Relaxed structures from a DFT study of a free-standing 0.23 nm thick (112) film of Al3Ti (I4/mmm); D022 structure, 1 atomic layer

They can include metastable forms, forms that only their symmetry keeps from distorting, and reference structures, such as a clean host or a free molecule. Many lattices were held, and may come from another functional.

A film (3 Al and 1 Ti atoms), relaxed in PBEsol:
4
Lattice="5.0601 0 0 0 5.4055 0 0 0 15" pbc="T T F"
Ti 0.025 0.012 7.371
Al 2.556 1.326 7.462
Al 0.025 2.714 7.474
Al 2.557 4.104 7.465

A film (3 Al and 1 Ti atoms), relaxed in r2SCAN:
4
Lattice="5.0601 0 0 0 5.4055 0 0 0 15" pbc="T T F"
Ti 0 0 7.5
Al 2.53 1.295 7.5
Al 0 2.703 7.5
Al 2.53 4.11 7.5

A film (3 Al and 1 Ti atoms, net moment 2.5 μB), relaxed in r2SCAN:
4
Lattice="5.0601 0 0 0 5.4055 0 0 0 15" pbc="T T F"
Ti 0 0 7.5
Al 2.53 1.336 7.5
Al 0 2.703 7.5
Al 2.53 4.069 7.5
